Relaxed crystal structures

NiFe8Te8 (Cmm2), relaxed in r2SCAN:
{"group": "Cmm2", "cell": {"a": 10.965, "b": 11.058, "c": 6.52}, "sites": [["Ni", "2a", 0, 0, 0], ["Fe", "8f", 0.1302, 0.1129, 0.2886], ["Fe", "8f", 0.1391, 0.3834, 0.2738], ["Te", "2a", 0, 0, 0.5709], ["Te", "2b", 0, 0.5, 0.533], ["Te", "4c", 0.25, 0.25, 0.545], ["Te", "4d", 0.2464, 0, 0.9753], ["Te", "4e", 0, 0.2473, 0.0263]]}

Mn2Fe2GeAs (Pmma), relaxed in r2SCAN:
{"group": "Pmma", "cell": {"a": 5.189, "b": 5.189, "c": 6.428}, "sites": [["Mn", "2e", 0.25, 0, 0.3404], ["Mn", "2f", 0.25, 0.5, 0.657], ["Fe", "4g", 0, 0.2478, 0], ["Ge", "2e", 0.25, 0, 0.7306], ["As", "2f", 0.25, 0.5, 0.2654]]}

Mn4Fe3CuAs4 (P-42m), relaxed in r2SCAN:
{"group": "P-42m", "cell": {"a": 5.252, "c": 6.363}, "sites": [["Cu", "1a", 0, 0, 0], ["Fe", "1d", 0.5, 0.5, 0], ["Fe", "2e", 0.5, 0, 0], ["Mn", "4n", 0.2491, 0.2491, 0.3399], ["As", "4n", 0.2518, 0.2518, 0.7346]]}

NiFe4Te4 (Pmm2), relaxed in r2SCAN:
{"group": "Pmm2", "cell": {"a": 5.503, "b": 5.591, "c": 6.357}, "sites": [["Ni", "1a", 0, 0, 0], ["Fe", "4i", 0.2647, 0.2256, 0.2737], ["Te", "1a", 0, 0, 0.5681], ["Te", "1b", 0, 0.5, 0.0133], ["Te", "1c", 0.5, 0, 0.9617], ["Te", "1d", 0.5, 0.5, 0.5368]]}

MnFe4Te4 (Pmm2), relaxed in r2SCAN:
{"group": "Pmm2", "cell": {"a": 5.606, "b": 5.681, "c": 6.631}, "sites": [["Mn", "1a", 0, 0, 0], ["Fe", "4i", 0.2583, 0.2268, 0.3212], ["Te", "1a", 0, 0, 0.5922], ["Te", "1b", 0, 0.5, 0.0718], ["Te", "1c", 0.5, 0, 0.0295], ["Te", "1d", 0.5, 0.5, 0.5671]]}

Fe9Te8 (P4mm), relaxed in r2SCAN:
{"group": "P4mm", "cell": {"a": 7.961, "c": 6.457}, "sites": [["Fe", "1a", 0, 0, 0.265], ["Fe", "4e", 0.2287, 0, 0.0036], ["Fe", "4f", 0.2688, 0.5, 0.0078], ["Te", "4d", 0.2524, 0.2524, 0.2748], ["Te", "1a", 0, 0, 0.6991], ["Te", "2c", 0.5, 0, 0.762], ["Te", "1b", 0.5, 0.5, 0.7111]]}

Fe5AsTe3 (P4mm), relaxed in r2SCAN:
{"group": "P4mm", "cell": {"a": 5.596, "c": 5.956}, "sites": [["Fe", "1a", 0, 0, 0.295], ["Fe", "4d", 0.2267, 0.2267, 0.0019], ["Te", "2c", 0.5, 0, 0.2975], ["As", "1a", 0, 0, 0.717], ["Te", "1b", 0.5, 0.5, 0.7433]]}

Mn5Fe3As4 (P-42m), relaxed in r2SCAN:
{"group": "P-42m", "cell": {"a": 5.293, "c": 6.364}, "sites": [["Mn", "1a", 0, 0, 0], ["Fe", "1d", 0.5, 0.5, 0], ["Fe", "2e", 0.5, 0, 0], ["Mn", "4n", 0.2488, 0.2488, 0.3332], ["As", "4n", 0.2528, 0.2528, 0.7325]]}

Mn4Fe3CuAs4 (P4/nmm), relaxed in r2SCAN:
{"group": "P4/nmm", "origin": 1, "cell": {"a": 3.71, "c": 25.617}, "sites": [["Cu", "2a", 0, 0, 0], ["Fe", "2b", 0, 0, 0.5], ["Fe", "4f", 0, 0, 0.249], ["Mn", "2c", 0, 0.5, 0.0868], ["Mn", "2c", 0, 0.5, 0.3351], ["Mn", "2c", 0, 0.5, 0.5847], ["Mn", "2c", 0, 0.5, 0.8366], ["As", "2c", 0, 0.5, 0.1829], ["As", "2c", 0, 0.5, 0.4331], ["As", "2c", 0, 0.5, 0.6835], ["As", "2c", 0, 0.5, 0.9339]]}

Mn4Fe3CuAs4 (Pm), relaxed in r2SCAN:
{"group": "Pm", "cell": {"a": 6.565, "b": 3.735, "c": 7.217, "beta": 91.56}, "sites": [["Cu", "1a", 0.365, 0, 0.06], ["Fe", "1b", 0.1113, 0.5, 0.5516], ["Fe", "1b", 0.6135, 0.5, 0.9296], ["Fe", "1a", 0.8841, 0, 0.4468], ["Mn", "1a", 0.4539, 0, 0.6784], ["Mn", "1b", 0.0335, 0.5, 0.1683], ["Mn", "1b", 0.543, 0.5, 0.3156], ["Mn", "1a", 0.9425, 0, 0.819], ["As", "1a", 0.2529, 0, 0.3724], ["As", "1b", 0.2373, 0.5, 0.8685], ["As", "1b", 0.7377, 0.5, 0.6237], ["As", "1a", 0.7477, 0, 0.1205]]}
